Relaxed point defects in PrTeI (Pmmn)

Each is one defect in a periodic cell, named by the atoms that it adds and removes. Nearby atoms may have rearranged, and its site needn't be the most stable one. Unless it was free, the lattice is the bulk crystal's, which may come from another functional.

One interstitial N atom (I16NPr16Te16, charge -3), relaxed in r2SCAN+rVV10:
49
Lattice="0 -12.6212 0 9.0717 -6.3106 -8.7512 9.0717 -6.3106 8.7512" pbc="T T T"
Pr 10.201 -10.961 -7.574
Te 9.826 -14.016 -7.532
I 8.087 -17.365 -5.359
I 12.488 -11.008 -5.354
I 7.889 -10.904 -5.325
I 12.443 -18.166 -5.201
I 5.726 -14.422 -3.492
I 10.248 -14.155 -3.434
I 10.183 -8.12 -3.385
I 5.52 -7.918 -3.24
Te 3.415 -11.303 -1.585
Pr 12.483 -20.473 -1.267
Pr 3.394 -14.256 -1.277
Pr 7.898 -14.102 -1.263
Pr 7.889 -7.829 -1.263
Pr 12.475 -14.116 -1.222
Te 7.999 -17.282 -1.075
Te 16.944 -17.271 -1.06
Te 17.047 -23.598 -0.987
Te 12.48 -17.297 -1.047
Te 7.885 -10.985 -0.991
Te 3.405 -4.844 -0.98
Te 12.491 -10.993 -0.93
Pr 3.418 -8.146 -0.648
Te 5.685 -14.169 0.941
Te 14.688 -20.454 1.006
Te 10.196 -14.149 0.995
Te 14.748 -14.14 1.012
N 3.403 -9.677 0.964
Te 10.259 -7.837 0.989
Te 1.115 -1.532 0.956
Pr 10.194 -17.308 1.192
Pr 14.753 -17.298 1.211
Pr 5.266 -10.876 1.189
Pr 1.526 -10.844 1.173
Te 6.083 -7.728 1.206
Pr 5.684 -4.668 1.175
Pr 10.099 -10.98 1.271
Pr 14.853 -10.974 1.301
I 12.458 -17.319 3.348
I 7.993 -17.198 3.423
I 7.816 -11.135 3.377
I 12.467 -11.109 3.397
I 10.131 -8.114 5.256
I 5.638 -7.872 5.324
I 5.732 -14.329 5.373
I 10.358 -14.161 5.532
Pr 7.999 -14.132 7.524
Pr 7.974 -7.781 7.505

One interstitial N atom (I16NPr16Te16, charge -1), loosely relaxed in r2SCAN+rVV10:
49
Lattice="0 -12.6212 0 9.0717 -6.3106 -8.7512 9.0717 -6.3106 8.7512" pbc="T T T"
Pr 10.212 -17.401 -7.581
Pr 10.212 -11.055 -7.552
I 7.985 -17.354 -5.351
I 12.448 -17.366 -5.363
I 7.955 -11.044 -5.356
I 12.489 -11.031 -5.375
I 10.237 -13.927 -3.549
I 5.649 -7.992 -3.507
I 10.226 -7.935 -3.492
I 5.821 -14.175 -3.419
I 14.588 -14.246 -3.4
Pr 12.485 -20.531 -1.281
Pr 3.476 -14.233 -1.35
Pr 3.419 -7.915 -1.285
Pr 7.931 -7.909 -1.314
Te 7.751 -17.421 -1.188
Te 12.67 -17.422 -1.153
Pr 8.192 -14.254 -1.14
Pr 12.23 -14.259 -1.104
Te 3.427 -11.071 -1.06
Te 3.396 -4.76 -1.051
Te 16.979 -23.697 -1.044
Te 17.01 -17.388 -1.029
Te 7.979 -11.057 -0.974
Te 12.448 -11.051 -0.959
N 10.199 -15.059 -0.267
Pr 10.196 -17.118 0.888
Te 1.146 -7.921 0.949
Te 10.193 -7.743 0.921
Te 1.14 -1.607 0.892
Te 14.749 -20.548 0.992
Te 5.688 -14.224 0.968
Te 14.74 -14.228 1.002
Te 5.663 -7.921 0.96
Pr 14.725 -17.382 1.249
Pr 5.679 -11.088 1.222
Pr 5.689 -4.76 1.203
Pr 14.739 -11.091 1.252
Pr 10.203 -10.799 1.277
Te 10.235 -14.007 1.577
I 8.013 -17.353 3.279
I 12.363 -17.429 3.29
I 7.9 -10.968 3.459
I 12.485 -11.005 3.473
I 5.688 -14.302 5.264
I 10.19 -14.172 5.316
I 10.191 -7.858 5.281
Pr 7.856 -7.925 7.422
Pr 7.912 -14.228 7.492

One interstitial N atom (I16NPr16Te16, charge +1), loosely relaxed in r2SCAN+rVV10:
49
Lattice="0 -12.6212 0 9.0717 -6.3106 -8.7512 9.0717 -6.3106 8.7512" pbc="T T T"
Te 10.085 -14.148 -7.648
Pr 10.183 -11.008 -7.444
I 8.067 -17.31 -5.329
I 7.859 -10.952 -5.334
I 12.419 -10.999 -5.22
I 12.229 -17.438 -5.031
I 5.692 -14.296 -3.559
I 10.159 -13.983 -3.393
I 10.113 -8.079 -3.375
I 5.576 -7.683 -3.32
Te 4.246 -11.27 -1.674
Pr 3.454 -14.588 -1.322
Pr 7.872 -14.249 -1.269
Te 7.074 -11.039 -1.261
Pr 12.436 -20.479 -1.235
Pr 12.451 -14.14 -1.218
Pr 7.846 -7.8 -1.239
Te 12.396 -17.311 -0.977
Te 7.89 -17.327 -0.933
Pr 3.444 -8.224 -0.929
Te 3.426 -4.96 -0.888
Te 12.421 -10.998 -0.844
N 3.447 -10.472 0.058
Te 1.235 -1.531 0.899
Te 14.748 -20.456 0.963
Te 5.587 -14.171 0.98
Te 10.1 -14.103 0.991
Te 14.8 -14.137 0.954
Te 10.127 -7.91 1.011
Pr 14.779 -17.3 1.14
Pr 1.325 -10.963 1.162
Te 5.804 -7.864 1.202
Pr 10.184 -17.321 1.303
Pr 14.902 -10.986 1.251
Pr 5.64 -4.714 1.407
Pr 5.32 -10.977 1.533
Pr 10.408 -11.005 1.589
I 12.545 -17.145 3.347
I 7.955 -17.245 3.515
I 7.917 -11.074 3.456
I 12.65 -11.065 3.586
I 5.633 -14.188 5.323
I 5.638 -7.851 5.326
I 10.364 -7.405 5.339
I 10.376 -14.305 5.443
Pr 7.97 -14.133 7.447
Pr 7.982 -7.819 7.444
Te 8.025 -17.293 7.734
Te 8.006 -10.975 7.69

One interstitial N atom (I16NPr16Te16, atomic moments summing to 0.6 μB), loosely relaxed in r2SCAN+rVV10:
49
Lattice="0 -12.6212 0 9.0717 -6.3106 -8.7512 9.0717 -6.3106 8.7512" pbc="T T T"
Te 10.078 -14.113 -7.625
Pr 10.203 -10.979 -7.436
I 8.002 -17.299 -5.308
I 7.902 -10.893 -5.286
I 12.443 -11.001 -5.223
I 12.403 -17.438 -5.075
I 5.729 -14.203 -3.521
I 10.194 -14.123 -3.405
I 10.166 -7.888 -3.42
I 5.592 -7.733 -3.316
Te 3.873 -11.276 -1.684
Pr 3.43 -14.571 -1.389
Pr 12.455 -20.476 -1.25
Pr 7.924 -14.183 -1.221
Pr 12.462 -14.138 -1.216
Pr 7.9 -7.854 -1.235
Te 7.888 -17.322 -0.963
Te 12.456 -17.309 -0.978
Te 17.066 -17.279 -1.004
Te 17.075 -23.6 -0.936
Te 7.777 -11.02 -0.933
Te 12.438 -10.997 -0.907
Pr 3.424 -8.208 -0.936
Te 3.405 -4.947 -0.914
N 3.36 -10.401 0.111
Te 1.266 -1.502 0.879
Te 14.742 -20.456 0.972
Te 5.575 -14.189 0.95
Te 10.174 -14.154 1.027
Te 14.774 -14.137 0.997
Te 10.195 -7.855 1.008
Pr 14.776 -17.302 1.204
Pr 1.317 -10.944 1.247
Te 5.802 -7.865 1.168
Pr 10.179 -17.321 1.252
Pr 5.406 -11.006 1.34
Pr 10.123 -11 1.329
Pr 14.776 -10.984 1.316
Pr 5.651 -4.722 1.35
I 12.504 -17.268 3.38
I 7.953 -17.261 3.49
I 7.85 -11.077 3.482
I 12.434 -11.014 3.471
I 5.669 -14.198 5.331
I 5.65 -7.848 5.34
I 10.219 -7.754 5.261
I 10.344 -14.266 5.444
Pr 7.968 -14.135 7.484
Pr 7.958 -7.806 7.494
